Relaxed structures: Cmc21 BaZnF4(010) on Imma Zn2SnO4(010) [spinel (110)]

2 cells of BaZnF4(010) on 1 of Zn2SnO4(010), with [001] along [100]; the film is strained by +3.8% and +2.8% in the plane and −2.7% along its normal. The learned potential PET-MAD placed the film on the substrate, for up to three pairs of terminations. DFT then relaxed up to 6 Å on each side of the interface, with the rest of the substrate held and the rest of the film rigid, and the same atoms of each slab alone.

The interface (12 Ba, 48 F, 64 O, 16 Sn and 44 Zn atoms), relaxed in r2SCAN+rVV10:
184
Lattice="5.9844 0 0 0 8.6596 0 0 0 57.6" pbc="T T F"
O 1.538 4.571 6.612
O 4.448 4.571 6.61
O 1.453 8.418 6.61
O 4.529 8.416 6.612
Zn 1.496 6.496 6.849
Zn 4.489 6.494 6.847
Zn 2.992 0.754 7.041
Zn 0.001 3.574 7.042
Sn 0 0.033 8.002
Sn 2.994 4.294 8.002
O 5.983 2.065 8.188
O 2.991 2.263 8.188
O 2.993 6.356 8.16
O 0.001 6.633 8.161
O 1.391 0.06 9.649
O 4.593 0.06 9.648
O 1.601 4.268 9.648
O 4.385 4.269 9.65
Zn 1.496 2.165 9.702
Zn 4.488 2.165 9.702
Zn 0 5.482 9.736
Zn 2.993 7.506 9.735
O 5.983 2.042 11.128
O 2.991 2.287 11.129
Sn 0 0 11.208
Sn 2.992 4.33 11.208
O 2.992 6.368 11.313
O 0 6.622 11.313
Zn 2.992 1.222 12.767
Zn 0 3.108 12.767
O 1.593 4.335 12.767
O 4.391 4.335 12.767
Zn 1.496 6.495 12.767
Zn 4.488 6.495 12.767
O 1.399 8.654 12.767
O 4.585 8.654 12.767
O 2.992 6.368 14.22
O 0 6.622 14.22
Sn 0 0 14.326
Sn 2.992 4.33 14.326
O 0 2.038 14.431
O 2.992 2.292 14.431
O 1.399 0.006 15.885
O 4.585 0.006 15.885
Zn 1.496 2.165 15.885
Zn 4.488 2.165 15.885
O 1.593 4.324 15.885
O 4.391 4.324 15.885
Zn 0 5.552 15.885
Zn 2.992 7.438 15.885
O 0 2.038 17.338
O 2.992 2.292 17.338
Sn 0 0 17.444
Sn 2.992 4.33 17.444
O 2.992 6.368 17.549
O 0 6.622 17.549
Zn 2.992 1.222 19.003
Zn 0 3.108 19.003
O 1.593 4.335 19.003
O 4.391 4.335 19.003
Zn 1.496 6.495 19.003
Zn 4.488 6.495 19.003
O 1.399 8.654 19.003
O 4.585 8.654 19.003
O 2.992 6.368 20.456
O 0 6.622 20.456
Sn 0 0 20.562
Sn 2.992 4.33 20.562
O 0 2.038 20.667
O 2.992 2.292 20.667
O 1.399 0.006 22.121
O 4.585 0.006 22.121
Zn 1.496 2.165 22.121
Zn 4.488 2.165 22.121
O 1.593 4.324 22.121
O 4.391 4.324 22.121
Zn 0 5.552 22.121
Zn 2.992 7.438 22.121
O 0 2.038 23.574
O 2.992 2.292 23.574
Sn 0 0 23.68
Sn 2.992 4.33 23.68
O 2.992 6.368 23.785
O 0 6.622 23.785
O 1.402 0.013 25.233
O 4.587 0.011 25.235
Zn 0.001 3.091 25.248
O 1.593 4.316 25.228
O 4.396 4.317 25.224
Zn 1.496 6.498 25.238
Zn 4.493 6.497 25.24
Zn 2.995 1.237 25.26
O 2.996 6.322 26.661
O 0.004 6.663 26.674
Sn 0.004 0.047 26.784
Sn 2.997 4.277 26.758
O 0.002 2.07 26.942
O 2.998 2.263 26.978
O 1.579 4.365 28.315
O 4.435 4.361 28.304
Zn 2.985 7.444 28.27
O 1.421 8.648 28.33
O 4.559 8.644 28.324
Zn 0.02 5.631 28.36
Zn 1.472 2.174 28.481
Zn 4.516 2.166 28.479
Sn 3.028 4.562 29.76
O 0.009 1.788 29.87
O 2.975 2.591 29.908
Sn 5.967 8.473 29.852
O 2.982 6.473 30
O 0.028 6.565 30.069
F 4.51 0.021 31.515
F 4.369 4.425 31.492
F 1.294 0.046 31.804
F 1.528 4.425 31.84
Ba 2.9 2.191 32.389
Ba 2.887 6.663 32.494
Zn 5.805 4.532 32.85
Zn 5.742 0.161 33.067
F 5.708 2.229 33.285
F 5.694 6.602 33.324
F 3.979 4.417 33.937
F 3.9 0.119 33.951
F 0.969 4.442 34.524
F 0.991 0.09 34.586
F 2.7 2.275 35.368
F 2.719 6.597 35.383
Zn 2.82 4.432 35.515
Zn 2.817 0.122 35.574
Ba 0.049 2.306 36.243
Ba 0.057 6.584 36.257
F 4.43 0.118 36.649
F 4.43 4.448 36.649
F 1.606 0.101 37.071
F 1.606 4.431 37.071
F 4.6 2.259 38.439
F 4.6 6.589 38.439
F 1.439 2.285 38.865
F 1.439 6.615 38.865
Ba 3.056 0.105 39.236
Ba 3.056 4.435 39.236
Zn 5.81 2.258 39.995
Zn 5.81 6.588 39.995
F 5.709 0.104 40.206
F 5.709 4.434 40.206
F 3.887 2.265 40.851
F 3.887 6.595 40.851
F 0.897 2.26 41.631
F 0.897 6.59 41.631
F 2.719 0.105 42.277
F 2.719 4.435 42.277
Zn 2.819 2.263 42.489
Zn 2.819 6.593 42.489
Ba 0.065 0.108 43.245
Ba 0.065 4.438 43.245
F 4.43 2.283 43.62
F 4.43 6.613 43.62
F 1.606 2.266 44.043
F 1.606 6.596 44.043
F 4.6 0.094 45.411
F 4.6 4.424 45.411
F 1.439 0.12 45.837
F 1.439 4.45 45.837
Ba 3.056 2.27 46.208
Ba 3.056 6.6 46.208
Zn 5.806 0.106 46.96
Zn 5.806 4.436 46.96
F 5.712 2.273 47.195
F 5.712 6.603 47.195
F 3.91 0.108 47.852
F 3.91 4.438 47.852
F 1.012 0.103 48.507
F 1.012 4.433 48.507
F 2.813 2.273 49.299
F 2.813 6.603 49.299
Zn 2.947 0.106 49.595
Zn 2.947 4.435 49.595
Ba 0.185 2.272 50.03
Ba 0.185 6.602 50.03
F 4.68 0.105 50.488
F 4.68 4.435 50.488
F 1.605 0.107 50.975
F 1.605 4.437 50.975

The strained slab of Cmc21 BaZnF4(010) alone (12 Ba, 48 F and 12 Zn atoms), relaxed in r2SCAN+rVV10:
72
Lattice="5.9844 0 0 0 8.6596 0 0 0 33.6" pbc="T T F"
F 4.62 0.116 7.073
F 4.62 4.445 7.073
F 1.699 0.115 7.567
F 1.699 4.444 7.567
Ba 3.19 2.28 8.017
Ba 3.19 6.609 8.018
Zn 5.95 0.115 8.46
Zn 5.95 4.445 8.46
F 5.82 2.28 8.753
F 5.82 6.61 8.752
F 4.028 0.113 9.536
F 4.028 4.443 9.536
F 0.947 0.116 10.191
F 0.947 4.446 10.191
F 2.748 2.278 10.824
F 2.748 6.608 10.825
Zn 2.837 0.115 11.085
Zn 2.837 4.445 11.085
Ba 0.073 2.28 11.804
Ba 0.073 6.61 11.805
F 4.454 0.12 12.208
F 4.454 4.45 12.208
F 1.63 0.103 12.631
F 1.63 4.433 12.631
F 4.624 2.261 13.999
F 4.624 6.591 13.999
F 1.463 2.287 14.425
F 1.463 6.617 14.425
Ba 3.08 0.107 14.796
Ba 3.08 4.437 14.796
Zn 5.834 2.26 15.555
Zn 5.834 6.59 15.555
F 5.733 0.106 15.765
F 5.733 4.436 15.765
F 3.911 2.267 16.411
F 3.911 6.597 16.411
F 0.921 2.262 17.19
F 0.921 6.592 17.19
F 2.743 0.107 17.837
F 2.743 4.437 17.837
Zn 2.843 2.265 18.049
Zn 2.843 6.595 18.049
Ba 0.088 0.11 18.805
Ba 0.088 4.44 18.805
F 4.454 2.285 19.18
F 4.454 6.615 19.18
F 1.63 2.268 19.603
F 1.63 6.598 19.603
F 4.624 0.096 20.971
F 4.624 4.426 20.971
F 1.463 0.122 21.397
F 1.463 4.452 21.397
Ba 3.08 2.272 21.767
Ba 3.08 6.602 21.767
Zn 5.83 0.108 22.519
Zn 5.83 4.438 22.519
F 5.736 2.275 22.755
F 5.736 6.605 22.755
F 3.934 0.11 23.412
F 3.934 4.44 23.412
F 1.036 0.105 24.066
F 1.036 4.435 24.066
F 2.837 2.275 24.858
F 2.837 6.604 24.858
Zn 2.971 0.108 25.154
Zn 2.971 4.437 25.154
Ba 0.209 2.274 25.59
Ba 0.209 6.604 25.59
F 4.704 0.107 26.047
F 4.704 4.437 26.047
F 1.629 0.109 26.535
F 1.629 4.439 26.535

The interface (12 Ba, 48 F, 64 O, 16 Sn and 44 Zn atoms), relaxed in r2SCAN+rVV10:
184
Lattice="5.9844 0 0 0 8.6596 0 0 0 57.6" pbc="T T F"
O 0.005 2.157 6.59
O 2.995 2.173 6.586
O 2.994 6.004 6.68
O 0.005 6.984 6.683
Sn 0.003 0.271 6.827
Sn 2.993 4.059 6.826
Zn 1.502 6.497 8.066
Zn 4.493 6.492 8.064
O 1.439 0.024 8.303
O 4.549 0.022 8.301
Zn 2.995 1.258 8.319
Zn 0.001 3.07 8.322
O 1.557 4.306 8.301
O 4.429 4.306 8.302
O 2.991 6.412 9.618
O 5.983 6.577 9.618
Sn 2.993 4.396 9.842
Sn 0 8.593 9.842
O 0 1.984 9.957
O 2.993 2.345 9.954
Zn 0.001 5.582 11.342
Zn 2.993 7.408 11.342
Zn 1.499 2.163 11.372
Zn 4.491 2.166 11.373
O 1.59 4.351 11.383
O 4.395 4.352 11.383
O 1.402 8.638 11.382
O 4.583 8.639 11.382
O 0 2.038 12.825
O 2.992 2.292 12.825
Sn 0 0 12.93
Sn 2.992 4.33 12.93
O 2.992 6.368 13.036
O 0 6.622 13.036
Zn 2.992 1.222 14.489
Zn 0 3.108 14.489
O 1.593 4.335 14.489
O 4.391 4.335 14.489
Zn 1.496 6.495 14.489
Zn 4.488 6.495 14.489
O 1.399 8.654 14.489
O 4.585 8.654 14.489
O 2.992 6.368 15.943
O 0 6.622 15.943
Sn 0 0 16.048
Sn 2.992 4.33 16.048
O 0 2.038 16.154
O 2.992 2.292 16.154
O 1.399 0.006 17.607
O 4.585 0.006 17.607
Zn 1.496 2.165 17.607
Zn 4.488 2.165 17.607
O 1.593 4.324 17.607
O 4.391 4.324 17.607
Zn 0 5.552 17.607
Zn 2.992 7.438 17.607
O 0 2.038 19.061
O 2.992 2.292 19.061
Sn 0 0 19.166
Sn 2.992 4.33 19.166
O 2.992 6.368 19.272
O 0 6.622 19.272
Zn 2.992 1.222 20.725
Zn 0 3.108 20.725
O 1.593 4.335 20.725
O 4.391 4.335 20.725
Zn 1.496 6.495 20.725
Zn 4.488 6.495 20.725
O 1.399 8.654 20.725
O 4.585 8.654 20.725
O 2.992 6.368 22.179
O 0 6.622 22.179
Sn 0 0 22.284
Sn 2.992 4.33 22.284
O 0 2.038 22.39
O 2.992 2.292 22.39
O 1.399 0.006 23.843
O 4.585 0.006 23.843
Zn 1.496 2.165 23.843
Zn 4.488 2.165 23.843
O 1.593 4.324 23.843
O 4.391 4.324 23.843
Zn 0 5.552 23.843
Zn 2.992 7.438 23.843
O 0 2.037 25.278
O 2.991 2.293 25.284
Sn 5.983 0.005 25.413
Sn 2.993 4.327 25.409
O 2.995 6.366 25.488
O 5.981 6.624 25.485
Zn 2.986 1.169 26.89
Zn 0.003 3.163 26.881
Zn 1.494 6.497 26.898
Zn 4.493 6.491 26.913
O 1.6 4.371 26.965
O 4.378 4.365 26.966
O 1.391 8.618 26.968
O 4.595 8.623 26.972
O 2.992 6.375 28.387
O 0.004 6.614 28.386
O 0.029 2.031 28.483
O 2.983 2.299 28.502
Sn 2.987 4.356 28.587
Sn 5.979 8.63 28.602
Zn 2.889 7.78 29.637
Zn 4.518 2.188 29.739
Zn 0.096 5.239 29.707
Zn 1.5 2.169 29.875
O 1.394 0.19 30.046
O 4.464 0.185 29.979
O 4.478 4.172 29.981
O 1.621 4.157 30.069
F 5.874 2.234 31.545
F 5.85 6.354 31.5
F 2.815 6.736 31.79
F 2.819 2.124 31.93
Ba 4.456 0.049 32.539
Ba 4.04 4.448 32.486
Zn 1.192 6.583 32.914
Zn 1.171 2.281 33.021
F 1.264 4.39 33.292
F 1.047 0.038 33.375
F 5.302 2.314 33.975
F 5.345 6.498 33.971
F 2.392 6.556 34.536
F 2.317 2.219 34.636
F 4.116 0.068 35.387
F 4.064 4.399 35.414
Zn 4.19 2.244 35.577
Zn 4.198 6.554 35.566
Ba 1.435 0.064 36.28
Ba 1.42 4.403 36.275
F 5.805 2.241 36.676
F 5.805 6.571 36.676
F 2.98 2.224 37.098
F 2.98 6.553 37.098
F 5.975 0.052 38.466
F 5.975 4.382 38.466
F 2.813 0.078 38.893
F 2.813 4.407 38.893
Ba 4.431 2.228 39.263
Ba 4.431 6.558 39.263
Zn 1.2 0.051 40.022
Zn 1.2 4.381 40.022
F 1.099 2.226 40.233
F 1.099 6.556 40.233
F 5.262 0.058 40.879
F 5.262 4.388 40.879
F 2.271 0.053 41.658
F 2.271 4.383 41.658
F 4.093 2.228 42.304
F 4.093 6.557 42.304
Zn 4.194 0.056 42.516
Zn 4.194 4.386 42.516
Ba 1.439 2.231 43.273
Ba 1.439 6.56 43.273
F 5.805 0.076 43.648
F 5.805 4.406 43.648
F 2.98 0.059 44.07
F 2.98 4.388 44.07
F 5.975 2.217 45.438
F 5.975 6.547 45.438
F 2.813 2.243 45.864
F 2.813 6.572 45.864
Ba 4.431 0.063 46.235
Ba 4.431 4.393 46.235
Zn 1.197 2.228 46.987
Zn 1.197 6.558 46.987
F 1.102 0.066 47.223
F 1.102 4.395 47.223
F 5.285 2.231 47.879
F 5.285 6.56 47.879
F 2.387 2.225 48.534
F 2.387 6.555 48.534
F 4.188 0.065 49.326
F 4.188 4.395 49.326
Zn 4.322 2.228 49.622
Zn 4.322 6.558 49.622
Ba 1.56 0.065 50.057
Ba 1.56 4.395 50.057
F 0.07 2.228 50.515
F 0.07 6.558 50.515
F 2.98 2.23 51.002
F 2.98 6.559 51.002
